Relaxed surfaces of TlSn2Br5 (I4/mcm)

Miller indices refer to the conventional cell with roughly a = 8.4 Å, c = 14.5 Å. A slab's termination, or an adsorbate's site, needn't be the most stable one. Unless it was free, the lattice is the bulk crystal's, which may come from another functional.

A (001) slab (20 Br, 8 Sn and 4 Tl atoms), relaxed in r2SCAN:
32
Lattice="8.4213 0 0 0 8.4213 0 0 0 29.0009" pbc="T T F"
Tl 0 0 7.711
Br 5.647 1.319 8.845
Br 1.319 2.774 8.845
Br 7.102 5.647 8.845
Br 2.774 7.102 8.845
Br 4.211 4.211 10.766
Sn 2.719 1.536 10.851
Sn 6.886 2.719 10.851
Sn 1.536 5.702 10.851
Sn 5.702 6.886 10.851
Br 0 0 10.97
Br 5.548 1.394 12.851
Br 1.394 2.873 12.851
Br 7.027 5.548 12.851
Br 2.873 7.027 12.851
Tl 4.211 4.211 14.438
Tl 0 0 14.563
Br 2.817 1.338 16.15
Br 7.084 2.817 16.15
Br 1.338 5.605 16.15
Br 5.605 7.084 16.15
Br 4.211 4.211 18.031
Sn 5.746 1.492 18.15
Sn 1.492 2.675 18.15
Sn 6.93 5.746 18.15
Sn 2.675 6.93 18.15
Br 0 0 18.234
Br 2.892 1.436 20.156
Br 6.985 2.892 20.156
Br 1.436 5.53 20.156
Br 5.53 6.985 20.156
Tl 4.211 4.211 21.29

A (001) slab (20 Br, 8 Sn and 4 Tl atoms), relaxed in r2SCAN with the first 16 atoms held:
32
Lattice="8.4213 0 0 0 8.4213 0 0 0 27.354" pbc="T T F"
Br 0 0 10.85
Sn 5.73 1.52 10.85
Sn 1.52 2.691 10.85
Br 4.211 4.211 10.85
Sn 6.902 5.73 10.85
Sn 2.691 6.902 10.85
Br 2.843 1.367 12.854
Br 7.054 2.843 12.854
Br 1.367 5.578 12.854
Br 5.578 7.054 12.854
Tl 0 0 14.5
Tl 4.211 4.211 14.5
Br 5.578 1.367 16.147
Br 1.367 2.843 16.147
Br 7.054 5.578 16.147
Br 2.843 7.054 16.147
Tl 0 0 7.684
Tl 4.211 4.211 7.684
Br 2.795 1.415 8.655
Br 7.006 2.795 8.655
Br 1.415 5.626 8.655
Br 5.626 7.006 8.655
Br 0 0 17.992
Br 4.211 4.211 17.992
Sn 2.704 1.506 18.302
Sn 6.915 2.704 18.302
Sn 1.506 5.717 18.302
Sn 5.717 6.915 18.302
Br 5.519 1.308 20.098
Br 1.308 2.903 20.098
Br 7.113 5.519 20.098
Br 2.903 7.113 20.098

A (103) slab (60 Br, 24 Sn and 12 Tl atoms), relaxed in r2SCAN with the first 38 atoms held:
96
Lattice="15.1853 0 0 4.6702 16.1822 0 0 0 27.0416" pbc="T T F"
Br 9.909 0.1 11.411
Tl 13.445 0.502 11.414
Br 3.372 6.369 11.417
Br 12.244 8.191 11.411
Tl 15.78 8.593 11.414
Br 5.707 14.46 11.417
Sn 6.695 5.251 11.707
Sn 9.03 13.342 11.707
Br 0.977 2.677 12.156
Br 3.312 10.768 12.156
Br 4.684 3.031 12.467
Br 7.02 11.122 12.467
Br 8.392 3.384 12.779
Br 10.727 11.475 12.779
Sn 2.674 0.81 13.228
Sn 5.009 8.901 13.228
Tl 11.11 5.559 13.521
Br 14.646 5.961 13.524
Br 8.332 7.784 13.518
Tl 13.445 13.65 13.521
Br 16.981 14.053 13.524
Br 10.667 15.875 13.518
Sn 2.867 5.137 13.814
Sn 5.203 13.228 13.814
Br 12.25 2.27 14.262
Br 14.585 10.361 14.262
Br 2.349 8.087 14.574
Br 4.684 16.178 14.574
Br 5.298 5.813 14.886
Br 7.634 13.904 14.886
Sn 14.681 2.946 15.335
Sn 17.017 11.037 15.335
Br 9.217 0.299 15.631
Br 2.903 2.121 15.625
Tl 6.439 2.524 15.628
Br 11.552 8.39 15.631
Br 5.238 10.213 15.625
Tl 8.774 10.615 15.628
Br 10.291 4.448 7.042
Br 12.438 12.414 7.038
Tl 10.141 14.569 7.611
Br 7.919 0.691 7.945
Br 10.292 8.865 7.973
Br 11.569 0.973 8.121
Sn 13.831 3.668 8.08
Sn 16.118 11.8 8.135
Br 13.913 9.038 8.151
Br 15.416 1.629 8.648
Br 17.711 9.749 8.629
Sn 12.041 7.026 8.967
Sn 14.512 15.186 8.95
Br 15.438 5.556 9.097
Br 17.768 13.664 9.147
Sn 9.774 3.06 9.178
Sn 12.098 10.896 9.231
Br 8.743 12.124 9.243
Br 6.46 3.938 9.338
Tl 2.874 3.531 9.593
Tl 5.167 11.521 9.6
Br 4.063 0.314 9.984
Br 6.334 8.356 10.066
Br 9.369 6.101 10.41
Br 11.647 14.205 10.403
Br 12.422 3.716 10.48
Br 14.765 11.794 10.535
Sn 8.817 8.866 11.048
Sn 6.553 0.883 11.097
Sn 17.141 15.354 15.948
Sn 14.815 7.137 15.991
Br 11.329 12.791 16.506
Br 9.024 4.693 16.563
Br 12.87 5.091 16.632
Br 15.261 13.161 16.638
Br 16.639 5.375 16.97
Br 18.949 13.552 17.063
Tl 4.128 7.434 17.44
Tl 6.485 15.639 17.45
Br 14.185 1.71 17.706
Br 16.605 9.853 17.796
Sn 13.106 10.604 17.81
Sn 10.92 2.735 17.864
Br 9.809 15.986 17.892
Br 7.429 7.841 17.953
Sn 11.097 7.297 18.074
Sn 13.365 15.519 18.093
Br 5.383 4.484 18.386
Br 7.743 12.665 18.42
Br 8.293 1.921 18.931
Br 10.577 10.001 18.883
Sn 10.193 13.525 18.906
Sn 7.802 5.389 18.965
Br 13.554 7.929 19.07
Br 15.895 15.914 19.096
Tl 16.726 12.662 19.433
Br 11.219 4.19 19.999
Br 13.631 12.068 20.003

A (102) slab (40 Br, 16 Sn and 8 Tl atoms), relaxed in r2SCAN with the first 28 atoms held:
64
Lattice="8.4213 0 0 0 22.2904 0 0 0 24.6654" pbc="T T F"
Br 7.054 5.618 10.336
Br 1.367 16.763 10.336
Br 2.843 0.279 10.605
Br 5.578 11.424 10.605
Tl 0 2.391 10.954
Br 4.211 7.964 10.954
Tl 0 13.536 10.954
Br 4.211 19.109 10.954
Br 2.843 4.503 11.302
Br 5.578 15.648 11.302
Br 1.367 10.309 11.572
Br 7.054 21.454 11.572
Sn 1.52 6.815 11.949
Sn 6.902 17.96 11.949
Sn 5.73 5.93 12.716
Sn 2.691 17.076 12.716
Br 5.578 2.437 13.094
Br 2.843 13.582 13.094
Br 7.054 8.243 13.363
Br 1.367 19.388 13.363
Br 0 4.782 13.712
Tl 4.211 10.355 13.712
Br 0 15.927 13.712
Tl 4.211 21.5 13.712
Br 1.367 1.321 14.06
Br 7.054 12.467 14.06
Br 2.843 7.127 14.33
Br 5.578 18.273 14.33
Br 5.632 8.52 7.46
Br 2.789 19.665 7.46
Sn 3.223 1.158 7.982
Br 1.667 3.291 7.999
Sn 5.199 12.303 7.982
Br 6.755 14.436 7.999
Br 0.046 11.003 8.151
Br 8.375 22.149 8.151
Tl 4.165 5.539 8.535
Tl 4.256 16.684 8.535
Br 1.307 7.585 8.575
Br 7.114 18.73 8.575
Br 5.441 2.433 8.79
Br 2.98 13.579 8.79
Sn 2.475 9.992 9.146
Sn 5.946 21.137 9.146
Sn 7.094 8.945 9.62
Sn 1.328 20.09 9.62
Sn 2.883 3.801 15.045
Sn 5.539 14.946 15.045
Sn 6.686 2.754 15.519
Sn 1.736 13.899 15.519
Br 1.23 10.312 15.875
Br 7.191 21.458 15.875
Br 5.518 5.161 16.091
Tl 8.376 7.206 16.13
Br 2.903 16.306 16.091
Tl 0.045 18.352 16.13
Br 4.257 1.742 16.514
Br 4.165 12.887 16.514
Sn 0.988 0.443 16.684
Br 5.877 9.455 16.667
Sn 7.433 11.588 16.684
Br 2.544 20.6 16.667
Br 1.422 4.226 17.206
Br 7 15.371 17.206

A (101) slab (40 Br, 16 Sn and 8 Tl atoms), relaxed in r2SCAN with the first 26 atoms held:
64
Lattice="9.4211 0 0 -1.8934 15.0668 0 0 0 28.9899" pbc="T T F"
Sn 6.181 4.627 12.164
Sn 0.523 12.16 12.164
Br 3.445 4.514 12.31
Br 7.209 12.048 12.31
Tl 8.486 0.467 12.671
Tl 2.829 8.001 12.671
Br -0.33 6.4 13.033
Br 3.434 13.934 13.033
Sn 3.775 1.122 13.178
Sn 7.539 8.655 13.178
Br 6.55 2.963 14.311
Br 0.893 10.496 14.311
Br 5.657 6.587 14.495
Br 0 14.121 14.495
Br 1.001 2.678 14.679
Br 4.764 10.212 14.679
Sn 3.775 4.52 15.811
Sn 7.539 12.053 15.811
Br 2.223 6.775 15.957
Br 5.987 14.308 15.957
Tl 8.486 5.174 16.319
Tl 2.829 12.708 16.319
Br 4.105 1.127 16.68
Br 7.869 8.661 16.68
Sn 1.37 1.014 16.826
Sn 5.134 8.548 16.826
Br 3.696 12.13 7.129
Br 4.766 0.94 7.376
Br 8.342 8.434 7.422
Sn 1.91 10.31 8.344
Sn 7.236 2.498 8.531
Br 5.911 4.847 8.549
Br 0.23 12.387 8.669
Br 2.051 6.7 9.202
Tl 6.626 10.927 9.196
Sn 3.272 14.016 9.183
Tl 2.87 3.433 9.292
Br 5.988 14.337 9.287
Sn -0.638 6.877 9.536
Br -0.334 3.407 10.411
Br 3.341 10.834 10.613
Br 5.746 1.939 10.86
Br -0.047 9.383 10.912
Br 2.226 0.465 11.051
Br 5.921 7.988 11.055
Br 5.325 5.176 17.939
Br -0.263 12.72 17.935
Br 1.804 3.702 18.129
Br 5.704 11.325 18.078
Br 2.316 9.874 18.377
Br 7.884 2.234 18.579
Sn 6.296 13.832 19.454
Tl 4.68 2.209 19.698
Br -0.331 6.371 19.703
Sn 2.386 6.693 19.807
Tl -0.969 9.781 19.793
Br 3.606 14.008 19.788
Br 5.427 8.321 20.321
Br 1.64 0.795 20.441
Sn 0.315 3.143 20.459
Sn 3.747 10.399 20.646
Br 2.785 4.701 21.614
Br 6.736 12.274 21.568
Br 1.961 8.579 21.861
